Relaxed structures from a DFT study of these cases:
- an O vacancy with added N near the interface of amorphous HfO2 on amorphous In3GaZn2O8
- an O vacancy near the interface of amorphous HfO2 on amorphous In3GaZn2O8

They can include metastable forms and reference structures, such as a clean host or a free molecule. Learned potentials proposed many of the starting structures, and made any amorphous part.

A periodic cell (Ga10Hf40In30NO159Zn20, net moment 1 μB), relaxed in r2SCAN:
260
Lattice="11 0 0 0 11 0 0 0 26.6804" pbc="T T T"
O 7.922 0.976 0.012
O 4.342 5.738 0.312
In 1.707 9.274 0.305
N 4.808 0.088 0.557
Ga 0.837 4.095 0.726
O 3.458 8.258 0.699
O 10.471 5.444 0.871
In 9.631 1.847 0.965
Zn 4.954 1.938 1.075
O 0.301 7.826 1.157
O 7.005 5.383 1.41
O 7.4 9.669 1.424
Zn 6.911 7.493 1.555
In 9.644 9.395 1.825
O 0.534 2.676 1.939
O 0.732 10.243 1.934
O 1.92 5.08 1.952
In 4.803 9.551 2.016
In 3.648 6.525 2.076
Zn 7.193 0.463 2.169
O 8.767 7.45 2.213
In 1.774 1.011 2.301
In 8.857 5.259 2.341
Zn 5.931 4.169 2.425
Ga 0.702 6.466 2.404
O 9.222 0.402 2.487
O 3.495 2.213 2.461
O 6.335 2.304 2.536
O 9.082 3.195 2.758
O 5.321 7.662 2.8
O 3.108 10.444 3.077
Zn 3 3.867 3.329
O 2.097 7.346 3.264
O 4.584 5.055 3.444
O 5.822 10.742 3.55
O 10.542 5.793 3.665
Zn 4.337 0.955 3.817
In 1.554 9.225 3.815
Zn 7.692 2.413 3.967
In 10.939 3.52 3.994
O 10.34 9.148 3.952
O 7.852 5.592 4.245
O 0.678 1.338 4.254
In 9.938 0.165 4.534
In 9.145 7.416 4.513
In 5.718 6.575 4.691
O 1.841 3.916 4.847
O 8.006 0.699 4.969
O 7.2 8.074 4.964
In 6.626 9.957 5.341
O 3.505 1.387 5.461
O 7.019 3.076 5.684
O 9.754 3.65 5.672
O 3.816 6.888 5.752
Ga 8.042 4.643 5.855
O 1.855 9.167 5.872
In 1.543 1.332 6.223
In 2.588 5.246 6.275
O 6.252 5.458 6.36
O 4.726 9.711 6.363
O 10.712 0.094 6.515
O 9.839 7.93 6.452
Ga 3.386 8.435 6.639
Ga 4.23 0.427 6.871
Zn 5.455 3.564 6.869
Zn 0.234 9.176 6.94
In 7.613 1.441 6.98
O 7.467 10.365 7.217
O 5.546 1.555 7.421
O 3.775 4.167 7.535
O 8.742 5.33 7.459
O 0.966 5.572 7.472
In 10.518 4.017 7.686
O 2.692 0.372 7.851
O 0.838 2.339 7.932
Ga 9.098 7.096 7.871
O 9.067 2.323 8.107
Zn 6.441 6.018 8.153
O 2.977 8.085 8.447
In 10.325 0.589 8.564
O 7.514 7.589 8.725
O 6.334 4.029 8.795
O 0.497 9.739 8.842
Zn 1.367 6.703 9.003
In 7.016 9.697 9.103
O 10.342 7.042 9.242
Zn 5.4 1.304 9.429
Zn 2.088 2.053 9.388
In 2.606 9.94 9.459
In 4.339 4.434 9.576
O 4.904 10.383 9.593
O 7.267 1.163 9.716
O 9.06 10.039 9.73
In 8.008 3.343 9.776
O 10.024 4.257 9.804
O 5.327 6.378 9.755
O 3.975 2.432 9.903
O 2.664 5.647 10.186
Ga 10.49 8.789 10.255
O 10.436 1.232 10.515
In 3.747 7.365 10.645
O 2.272 0.516 10.736
O 1.256 7.91 10.719
Ga 9.773 5.926 10.769
In 6.98 7.068 11.03
O 6.571 9.086 11.132
O 1.64 3.016 11.179
O 7.98 5.266 11.161
In 8.548 0.569 11.255
O 9.136 7.673 11.327
In 10.603 3.062 11.627
O 3.456 9.152 11.575
Ga 5.085 10.13 11.571
O 8.488 2.696 11.782
Zn 0.743 0.385 11.861
In 3.544 1.947 11.95
O 4.041 4.088 12.074
In 2.034 4.856 12.073
O 10.811 9.686 12.061
O 5.405 0.893 12.22
O 10.857 5.267 12.162
O 5.241 6.817 12.449
In 1.36 8.338 12.777
Zn 8.087 4.25 12.909
O 8.038 10.669 13.016
In 9.122 8.791 13.109
O 10.788 1.502 13.156
Ga 4.976 5.154 13.207
O 2.264 6.489 13.419
O 2.587 0.989 13.56
O 5.171 9.851 13.64
O 6.403 4.162 13.747
O 1.204 3.9 13.923
O 10.678 7.563 13.919
Zn 5.807 8.026 13.93
O 7.666 7.651 13.99
Hf 6.352 0.406 14.19
Zn 3.366 10.37 14.343
O 9.257 4.636 14.393
Hf 0.067 5.646 14.374
Zn 9.775 0.716 14.695
Hf 1.171 2.041 14.682
O 2.244 8.773 14.692
O 5.219 1.944 15.047
O 4.33 5.312 14.965
O 8.071 0.411 15.382
Hf 3.115 6.961 15.365
O 0.474 10.94 15.371
Zn 8.307 6.715 15.504
O 4.886 7.974 15.647
O 10.421 2.417 15.68
Hf 5.84 3.908 15.717
O 1.52 5.836 15.931
O 5.828 10.757 16.136
O 2.472 2.408 16.201
O 7.511 2.807 16.334
O 10.027 5.98 16.255
O 3.102 10.752 16.289
Hf 9.269 3.9 16.4
O 6.991 5.442 16.351
Hf 1.362 9.739 16.645
Hf 4.351 1.231 16.808
O 7.658 7.944 17.007
Hf 5.821 8.93 17.16
Hf 7.806 0.928 17.301
O 4.705 3.412 17.31
O 2.518 7.83 17.301
O 10.813 8.299 17.368
O 0.12 4.099 17.602
O 9.501 10.681 17.64
Hf 0.639 6.428 17.682
Hf 2.001 3.317 17.893
O 8.627 4.632 18.212
O 5.956 1.276 18.278
O 9.225 2.054 18.283
Hf 7.088 6.015 18.32
Hf 9.044 8.807 18.307
O 5.319 7.375 18.387
O 4.509 9.888 18.501
O 7.239 10.03 18.486
O 1.297 10.659 18.463
O 3.368 1.895 18.644
O 2.196 5.16 18.727
O 0.891 2.119 19.111
Hf 10.488 0.544 19.228
O 5.995 4.819 19.343
Hf 3.601 8.132 19.307
Hf 5.253 2.996 19.403
Hf 10.047 3.653 19.43
O 10.681 5.847 19.511
O 8.362 7.176 19.465
O 1.474 7.691 19.713
Hf 2.523 0.648 20.044
O 10.014 9.472 19.989
Hf 5.928 10.695 20.009
O 6.828 2.411 20.492
Hf 1.541 5.753 20.627
O 3.635 6.589 20.632
O 4.533 1.026 20.68
O 9.838 1.917 20.727
O 2.746 9.675 20.687
O 8.731 4.476 20.752
O 5.139 9.033 20.88
O 0.666 0.158 20.992
O 0.506 3.969 21.031
O 4.295 3.669 21.103
Hf 9.31 6.329 21.125
Hf 0.725 9.056 21.161
O 7.37 10.658 21.362
O 2.326 1.895 21.683
O 0.12 6.963 21.878
Hf 7.507 3.423 21.989
Hf 0.356 2.115 22.065
O 8.045 7.6 22.069
Hf 4.44 5.474 22.161
O 6.448 5.15 22.371
O 2.3 5.604 22.508
Hf 3.96 9.097 22.541
Hf 4.17 2.133 22.614
Hf 8.234 9.513 22.634
O 1.999 8.548 22.781
O 10.242 9.396 22.792
O 4.248 0.006 23.056
O 8.885 5.363 23.102
O 4.868 7.323 23.216
O 6.206 2.3 23.269
O 8.899 2.573 23.307
O 4.084 4.045 23.589
O 0.615 0.647 23.721
O 0.454 3.211 23.802
Hf 7.272 6.567 23.781
Hf 1.416 6.855 23.773
O 7.282 8.629 24.227
O 8.606 10.881 24.287
O 3.222 1.842 24.51
Hf 9.751 4.153 24.511
Hf 7.517 1.695 24.732
Hf 10.531 10.239 24.685
O 10.991 5.873 24.839
O 3.801 9.14 24.778
O 5.791 5.782 24.988
O 2.849 6.274 25.012
O 6.124 0.159 25.064
Hf 4.077 0.083 25.192
O 0.612 8.466 25.224
Hf 1.196 1.861 25.284
O 8.065 3.514 25.501
O 8.447 6.337 25.506
Hf 3.869 4.313 25.558
Hf 4.524 7.372 25.587
Hf 7.346 9.801 26.033
O 10.795 0.574 26.193
O 10.625 3.138 26.2
Hf 10.147 7.078 26.229
O 9.33 9.084 26.249
O 2.314 0.216 26.324
O 2.187 3.495 26.279
Zn 6.777 4.705 26.31
O 5.322 3.199 26.361
O 6.104 8.225 26.543

A periodic cell (Ga10Hf40In30NO159Zn20, charge +4, net moment 1 μB), relaxed in r2SCAN:
260
Lattice="11 0 0 0 11 0 0 0 26.6804" pbc="T T T"
O 6.088 8.481 0.087
In 1.681 9.286 0.178
O 4.324 5.775 0.314
Ga 0.757 4.08 0.736
O 3.441 8.297 0.699
N 5.119 0.253 0.816
In 9.618 1.735 0.906
O 10.456 5.444 0.914
O 6.318 10.896 0.993
O 0.342 7.816 1.106
Zn 5.049 2.366 1.28
O 6.96 5.217 1.427
Zn 6.798 7.2 1.389
O 8.717 7.459 1.634
In 9.8 9.304 1.781
O 0.545 2.551 1.854
O 0.759 10.214 1.893
In 1.898 0.957 1.983
O 1.821 5.006 2.057
In 3.586 6.378 2.111
In 4.66 9.343 2.134
In 8.847 5.258 2.316
O 9.069 0.186 2.381
Ga 0.664 6.474 2.405
O 3.522 2.19 2.474
O 9.13 3.136 2.637
O 6.289 2.292 2.826
O 5.33 7.497 2.774
Zn 7.232 0.557 2.869
Zn 6.163 4.226 2.936
O 3.13 10.457 3.012
O 2.083 7.362 3.228
Zn 2.989 3.77 3.431
O 4.506 4.998 3.538
O 5.775 10.492 3.608
O 10.381 5.98 3.665
Zn 4.349 0.906 3.839
In 1.554 9.266 3.761
In 10.988 3.287 3.917
O 10.329 9.089 3.907
O 7.572 5.272 4.098
O 0.678 1.198 4.2
Zn 8.016 2.626 4.201
In 9.934 0.083 4.549
In 5.653 6.556 4.715
In 9.299 7.423 4.737
O 7.309 7.97 4.814
O 7.975 0.659 4.889
O 1.77 3.839 4.886
O 9.605 3.488 5.449
In 6.638 9.79 5.43
O 3.519 1.299 5.48
O 3.751 6.875 5.685
O 6.969 3.057 5.827
O 1.855 9.266 5.796
Ga 7.921 4.67 5.889
In 1.55 1.205 6.206
In 2.571 5.211 6.277
O 6.281 5.57 6.414
O 4.742 9.623 6.385
O 10.685 0.059 6.512
O 9.863 8.041 6.602
Ga 3.324 8.415 6.588
Ga 4.226 0.341 6.912
In 7.585 1.384 7.041
Zn 5.424 3.495 6.977
Zn 0.348 9.194 7.028
O 7.511 10.303 7.215
O 8.923 5.365 7.262
O 5.526 1.483 7.453
O 0.946 5.521 7.455
In 10.536 3.95 7.631
O 3.793 4.223 7.567
O 2.695 0.278 7.892
O 0.859 2.279 7.897
Ga 9.144 7.06 7.951
O 9.086 2.331 8.058
Zn 6.281 6.085 8.226
O 2.821 8.054 8.316
In 10.328 0.583 8.553
O 6.326 4.092 8.813
O 7.532 7.518 8.759
O 0.5 9.771 8.891
Zn 1.44 6.684 8.988
In 7.031 9.622 9.118
Zn 2.143 1.941 9.339
O 10.416 7.013 9.284
Zn 5.402 1.249 9.46
In 2.632 9.786 9.544
O 7.293 1.195 9.643
In 4.309 4.452 9.634
O 4.984 10.318 9.604
O 9.053 10.018 9.722
In 7.995 3.351 9.767
O 10.004 4.252 9.765
O 3.998 2.421 9.884
O 5.255 6.432 9.871
O 2.625 5.638 10.251
Ga 10.509 8.787 10.262
O 10.426 1.2 10.505
O 2.321 0.459 10.739
O 1.332 8.015 10.732
Ga 9.791 5.899 10.786
In 6.994 7.046 11.062
In 3.713 7.211 11.109
In 8.51 0.544 11.218
O 1.663 2.95 11.192
O 8 5.245 11.202
O 6.691 9.095 11.212
O 9.168 7.649 11.321
In 10.606 3.037 11.547
O 3.54 9.166 11.63
Ga 5.165 10.098 11.588
Zn 0.745 0.37 11.79
O 8.495 2.661 11.757
In 3.586 1.902 11.918
O 4.074 4.075 12.077
In 2.033 4.775 12.124
O 10.792 9.696 12.095
O 5.472 0.88 12.212
O 10.863 5.208 12.179
O 5.359 6.791 12.557
In 1.314 8.339 12.808
Zn 8.073 4.17 12.91
O 10.852 1.524 13.136
In 9.111 8.772 13.083
O 8.147 10.735 13.066
Ga 5 5.114 13.245
O 2.565 6.592 13.22
O 2.69 0.977 13.592
O 5.241 9.858 13.677
O 6.42 4.128 13.802
O 10.68 7.466 13.872
O 1.255 3.903 13.976
O 7.702 7.663 14.036
Zn 5.852 8.038 14.034
Hf 6.368 0.441 14.214
O 9.278 4.417 14.42
Hf 10.984 5.552 14.383
Zn 3.431 10.31 14.372
Zn 9.731 0.659 14.497
Hf 1.269 1.971 14.624
O 2.189 8.796 14.705
O 4.342 5.321 14.995
O 5.199 1.963 15.07
Hf 3.14 6.989 15.321
O 0.474 0.072 15.409
O 8.094 0.434 15.393
O 10.335 2.465 15.568
Zn 8.296 6.8 15.581
O 4.861 8.026 15.706
Hf 5.813 3.916 15.754
O 1.486 5.925 15.834
O 2.448 2.369 16.222
O 9.961 5.964 16.234
O 5.835 10.778 16.167
O 3.136 10.696 16.332
O 7.444 2.795 16.381
O 7.075 5.391 16.382
Hf 9.141 3.936 16.506
Hf 1.329 9.765 16.65
Hf 4.337 1.232 16.807
O 7.621 7.959 17.057
Hf 7.828 0.928 17.291
O 4.628 3.47 17.347
O 2.493 7.843 17.291
O 10.802 8.296 17.31
Hf 5.822 8.991 17.259
O 0.134 4.123 17.544
Hf 0.611 6.414 17.633
O 9.548 10.702 17.658
Hf 2.024 3.325 17.899
O 9.289 2.124 18.163
O 5.944 1.314 18.257
O 8.634 4.686 18.288
Hf 9.066 8.831 18.318
Hf 7.055 6.052 18.355
O 5.284 7.333 18.379
O 7.264 10.086 18.471
O 1.376 10.628 18.485
O 3.374 1.876 18.657
O 2.188 5.217 18.693
O 4.604 9.83 18.74
O 0.887 2.126 19.059
Hf 3.487 8.093 19.164
Hf 10.523 0.538 19.251
Hf 5.202 3.007 19.384
Hf 10.103 3.683 19.422
O 6.082 4.769 19.425
O 10.685 5.87 19.5
O 8.338 7.202 19.474
O 1.455 7.726 19.732
O 10.142 9.406 19.92
Hf 6.22 0.02 20.108
Hf 2.616 0.58 20.059
O 6.806 2.248 20.438
Hf 1.543 5.788 20.616
O 3.672 6.674 20.6
O 4.555 1.092 20.736
O 9.885 1.957 20.674
O 2.961 9.602 20.747
O 8.773 4.471 20.777
O 0.739 0.135 20.984
O 0.552 3.999 21
O 8.003 10.873 20.961
O 4.275 3.738 21.082
Hf 9.309 6.361 21.127
Hf 0.729 9.052 21.212
O 2.317 1.938 21.613
O 5.844 9.643 21.643
Hf 7.454 3.429 21.88
O 0.126 6.979 21.889
Hf 0.371 2.145 22.02
O 8.003 7.624 22.042
Hf 4.428 5.558 22.137
O 6.435 5.157 22.385
Hf 7.98 9.592 22.422
O 2.31 5.672 22.505
Hf 4.094 2.251 22.59
Hf 4.043 9.193 22.592
O 10.108 9.394 22.712
O 2.005 8.598 22.852
O 3.986 0.141 23.12
O 8.91 5.462 23.077
O 6.138 2.304 23.155
O 8.819 2.653 23.229
O 4.856 7.36 23.199
O 4.08 4.136 23.591
O 0.549 0.692 23.671
Hf 7.25 6.592 23.732
O 0.384 3.259 23.763
Hf 1.369 6.901 23.773
O 8.454 10.877 24.096
O 7.118 8.651 24.223
O 3.117 1.982 24.522
Hf 9.697 4.242 24.491
Hf 10.416 10.262 24.539
Hf 7.486 1.784 24.622
O 3.877 9.253 24.81
O 10.962 5.914 24.91
O 5.785 5.893 25.044
O 2.858 6.409 25.029
Hf 4.026 0.244 25.133
O 6.012 0.294 25.053
Hf 1.099 1.946 25.227
O 0.499 8.537 25.196
O 7.984 3.578 25.418
Hf 3.784 4.378 25.538
O 8.39 6.338 25.467
Hf 4.535 7.441 25.605
Hf 7.32 9.878 25.808
O 10.884 0.523 26.142
O 10.541 3.136 26.173
O 5.227 3.167 26.291
O 2.1 3.589 26.256
Zn 6.684 4.668 26.302
Hf 10.015 7.115 26.28
O 9.219 9.194 26.253
O 8.093 0.939 26.406
O 2.463 0.314 26.526

A periodic cell (Ga10Hf40In30NO159Zn20, charge +3, net moment 2 μB), relaxed in r2SCAN:
260
Lattice="11 0 0 0 11 0 0 0 26.6804" pbc="T T T"
O 2.823 0.114 0.115
O 6.114 8.225 0.059
In 1.733 9.227 0.239
O 4.307 5.601 0.293
N 5.889 9.558 0.636
O 3.454 8.129 0.698
Ga 0.76 4.067 0.76
In 9.67 1.727 0.934
O 10.461 5.406 0.891
O 0.376 7.766 1.112
Zn 5.069 2.431 1.249
O 7.151 9.777 1.297
O 6.959 5.204 1.484
Zn 6.871 7.208 1.639
O 8.792 7.398 1.59
O 0.55 2.532 1.84
In 9.796 9.293 1.801
O 0.781 10.16 1.915
In 1.895 0.921 2.043
O 1.835 4.97 2.091
In 3.629 6.292 2.1
In 8.887 5.217 2.315
In 4.524 9.319 2.303
O 9.173 0.218 2.414
O 3.564 2.17 2.429
Ga 0.712 6.465 2.435
Zn 7.215 0.37 2.564
O 6.328 2.2 2.708
O 9.137 3.11 2.695
O 5.31 7.462 2.833
Zn 6.209 4.183 2.995
O 2.151 7.348 3.235
O 3.08 10.47 3.18
Zn 3.006 3.705 3.483
O 4.529 4.931 3.569
O 5.764 10.544 3.606
O 10.428 5.935 3.677
Zn 4.419 0.964 3.841
O 10.337 9.054 3.927
In 1.539 9.206 3.869
In 10.971 3.318 3.952
Zn 7.902 2.422 4.075
O 7.615 5.279 4.095
O 0.705 1.237 4.197
In 9.979 0.078 4.557
In 5.669 6.517 4.768
In 9.307 7.382 4.765
O 7.305 7.944 4.83
O 8.01 0.595 4.908
O 1.796 3.757 4.959
In 6.671 9.798 5.404
O 3.58 1.408 5.464
O 9.703 3.571 5.569
O 7.012 2.998 5.726
Ga 8.006 4.595 5.844
O 3.814 6.835 5.804
O 1.877 9.089 5.901
In 1.59 1.398 6.185
In 2.597 5.178 6.32
O 6.296 5.432 6.404
O 4.752 9.645 6.377
O 10.771 0.104 6.522
O 9.854 8.078 6.614
Ga 3.4 8.384 6.692
Ga 4.255 0.382 6.857
Zn 5.466 3.488 6.931
In 7.63 1.361 6.998
Zn 0.342 9.224 7.048
O 7.517 10.288 7.226
O 8.862 5.394 7.3
O 5.574 1.486 7.451
O 0.955 5.566 7.456
In 10.519 3.998 7.644
O 3.8 4.131 7.58
O 2.715 0.361 7.829
O 0.867 2.347 7.934
Ga 9.123 7.102 7.95
O 9.081 2.32 8.081
Zn 6.422 6.014 8.197
O 2.986 8.069 8.495
In 10.376 0.608 8.559
O 6.365 4.034 8.809
O 7.522 7.55 8.77
O 0.559 9.773 8.924
Zn 1.378 6.661 9.016
In 7.056 9.667 9.138
O 10.383 7.023 9.285
Zn 5.421 1.263 9.444
Zn 2.135 2.072 9.381
In 2.672 9.964 9.472
In 4.369 4.428 9.622
O 4.942 10.341 9.623
O 7.299 1.127 9.689
O 9.102 10.017 9.733
In 8.022 3.313 9.782
O 10.01 4.262 9.783
O 5.33 6.38 9.803
O 4.022 2.42 9.916
O 2.671 5.623 10.196
Ga 10.534 8.779 10.282
O 10.45 1.228 10.513
In 3.719 7.371 10.652
O 2.321 0.532 10.755
Ga 9.779 5.913 10.797
O 1.282 7.878 10.762
In 6.982 7.06 11.083
In 8.56 0.535 11.239
O 1.671 3.007 11.194
O 7.992 5.255 11.207
O 6.65 9.108 11.195
O 9.155 7.661 11.337
In 10.623 3.063 11.584
O 3.483 9.156 11.616
Ga 5.124 10.105 11.602
Zn 0.753 0.37 11.8
O 8.509 2.662 11.78
In 3.597 1.939 11.95
O 4.073 4.087 12.089
In 2.059 4.846 12.087
O 10.832 9.687 12.094
O 5.465 0.886 12.234
O 10.871 5.232 12.18
O 5.252 6.844 12.487
In 1.365 8.329 12.8
Zn 8.105 4.199 12.916
O 10.849 1.516 13.141
In 9.131 8.765 13.103
O 8.156 10.714 13.075
Ga 5.003 5.173 13.207
O 2.287 6.488 13.442
O 2.691 0.983 13.605
O 5.218 9.858 13.669
O 6.43 4.188 13.772
O 10.677 7.516 13.919
O 1.257 3.882 13.951
O 7.666 7.653 14.001
Zn 5.805 8.022 13.997
Hf 6.364 0.436 14.2
O 9.332 4.455 14.408
Hf 0.078 5.602 14.378
Zn 3.427 10.318 14.395
Zn 9.73 0.661 14.51
Hf 1.266 1.989 14.621
O 2.199 8.804 14.729
O 5.213 1.98 15.049
O 4.359 5.349 14.978
O 0.46 0.076 15.417
O 8.084 0.447 15.391
Hf 3.114 6.968 15.359
Zn 8.308 6.819 15.549
O 10.332 2.479 15.568
Hf 5.827 3.937 15.716
O 4.846 8.036 15.697
O 1.51 5.852 15.936
O 2.443 2.397 16.224
O 9.978 5.993 16.232
O 5.818 10.789 16.155
O 3.124 10.728 16.348
O 7.46 2.817 16.361
O 7.087 5.409 16.358
Hf 9.155 3.97 16.478
Hf 1.323 9.773 16.641
Hf 4.335 1.269 16.791
O 7.614 7.975 17.037
Hf 5.808 8.998 17.239
Hf 7.818 0.948 17.285
O 4.659 3.479 17.321
O 2.476 7.852 17.303
O 10.79 8.317 17.316
O 0.098 4.12 17.567
Hf 0.585 6.437 17.657
O 9.532 10.71 17.655
Hf 1.987 3.338 17.901
O 5.936 1.323 18.248
O 9.265 2.118 18.19
O 8.613 4.692 18.275
Hf 7.041 6.06 18.333
Hf 9.044 8.842 18.316
O 5.27 7.335 18.359
O 7.252 10.096 18.473
O 1.358 10.632 18.484
O 3.366 1.908 18.653
O 2.173 5.212 18.714
O 4.597 9.826 18.735
O 0.873 2.119 19.067
Hf 3.481 8.099 19.159
Hf 10.5 0.542 19.252
Hf 5.202 3.02 19.366
Hf 10.057 3.692 19.423
O 6.065 4.789 19.417
O 10.655 5.886 19.505
O 8.309 7.21 19.462
O 1.438 7.729 19.727
O 10.12 9.409 19.928
Hf 2.599 0.587 20.036
Hf 6.215 0.021 20.113
O 6.788 2.256 20.437
Hf 1.52 5.795 20.614
O 3.669 6.684 20.598
O 4.537 1.079 20.731
O 9.855 1.965 20.686
O 2.943 9.606 20.733
O 8.74 4.487 20.78
O 0.727 0.141 20.975
O 0.532 4.01 20.975
O 7.987 10.896 20.987
O 4.284 3.721 21.075
Hf 9.278 6.384 21.126
Hf 0.728 9.062 21.203
O 2.304 1.946 21.599
O 5.828 9.648 21.641
Hf 7.42 3.443 21.89
O 0.105 6.992 21.891
Hf 0.356 2.167 21.991
O 7.991 7.674 22.034
Hf 4.413 5.543 22.121
O 6.419 5.172 22.393
O 2.296 5.671 22.487
Hf 8 9.631 22.469
Hf 4.081 2.216 22.576
Hf 4.046 9.174 22.578
O 10.11 9.416 22.743
O 2.005 8.59 22.833
O 3.952 0.118 23.121
O 8.884 5.513 23.061
O 6.11 2.297 23.162
O 4.856 7.337 23.184
O 8.739 2.725 23.289
O 0.498 0.748 23.628
O 4.047 4.098 23.56
O 0.318 3.331 23.714
Hf 7.231 6.653 23.737
Hf 1.34 6.9 23.759
O 7.159 8.707 24.243
O 8.476 10.958 24.16
Hf 9.619 4.321 24.524
O 3.079 1.95 24.565
Hf 10.461 10.264 24.567
Hf 7.415 1.878 24.701
O 3.922 9.198 24.8
O 10.948 5.936 24.905
O 5.783 5.905 25.04
O 2.818 6.304 24.998
Hf 4.031 0.192 25.142
Hf 1.03 2.053 25.136
O 5.977 0.381 25.161
O 0.583 8.542 25.193
O 8.405 6.326 25.444
O 7.94 3.645 25.488
Hf 3.774 4.253 25.514
Hf 4.426 7.339 25.585
Hf 7.407 9.998 25.85
O 0.055 0.532 26.142
O 10.498 3.136 26.144
O 5.274 3.052 26.202
O 2.066 3.575 26.249
O 9.325 9.209 26.205
Hf 10.021 7.131 26.301
Zn 6.64 4.755 26.357
O 8.052 0.982 26.501
